Relaxed structures from a DFT study of perovskite SrZrO3; (001) film at -3% biaxial strain

They can include metastable forms, forms that only their symmetry keeps from distorting, and reference structures, such as a clean host or a free molecule. Many lattices were held, and may come from another functional. Learned potentials proposed many of the starting structures, and made any amorphous part.

A crystal, started in the perovskite structure (SrZrO3), loosely relaxed in PBEsol while clamped as a (001) film:
{"group": "C2/m", "cell": {"a": 7.933, "b": 7.933, "c": 5.777, "beta": 133.21}, "sites": [["O", "4g", 0, 0.1829, 0], ["O", "4h", 0, 0.2333, 0.5], ["O", "4i", 0.1698, 0.5, 0.9726], ["Sr", "4i", 0.2452, 0, 0.4985], ["Zr", "4e", 0.25, 0.25, 0]]}

A crystal, started in the perovskite structure (SrZrO3), relaxed in PBEsol while clamped as a (001) film:
{"group": "P2_1/m", "cell": {"a": 5.759, "b": 7.933, "c": 5.781, "beta": 93.13}, "sites": [["O", "2e", 0.0876, 0.25, 0.0397], ["O", "2e", 0.4116, 0.25, 0.5004], ["O", "4f", 0.2204, 0.5572, 0.2795], ["O", "4f", 0.2795, 0.5344, 0.7801], ["Sr", "2e", 0.0101, 0.75, 0.5287], ["Sr", "2e", 0.4946, 0.75, 0.0314], ["Zr", "2a", 0, 0, 0], ["Zr", "2d", 0.5, 0, 0.5]]}

A crystal, started in the perovskite structure (SrZrO3), relaxed in r2SCAN+rVV10 while clamped as a (001) film:
{"group": "P2_1/m", "cell": {"a": 5.788, "b": 7.954, "c": 5.788, "beta": 93.19}, "sites": [["O", "2e", 0.041, 0.25, 0.0849], ["O", "2e", 0.4902, 0.25, 0.4141], ["O", "4f", 0.2233, 0.0308, 0.7239], ["O", "4f", 0.2757, 0.558, 0.2242], ["Sr", "2e", 0.0251, 0.75, 0.495], ["Sr", "2e", 0.4762, 0.25, 0.9918], ["Zr", "2a", 0, 0, 0], ["Zr", "2d", 0.5, 0, 0.5]]}

A crystal, started in the perovskite structure (SrZrO3), relaxed in LDA while clamped as a (001) film:
{"group": "P2_1/m", "cell": {"a": 5.711, "b": 7.867, "c": 5.735, "beta": 93.17}, "sites": [["O", "2e", 0.0905, 0.25, 0.041], ["O", "2e", 0.4091, 0.25, 0.5029], ["O", "4f", 0.2189, 0.5586, 0.2809], ["O", "4f", 0.2809, 0.5359, 0.7815], ["Sr", "2e", 0.0109, 0.75, 0.5309], ["Sr", "2e", 0.4943, 0.75, 0.0341], ["Zr", "2a", 0, 0, 0], ["Zr", "2d", 0.5, 0, 0.5]]}
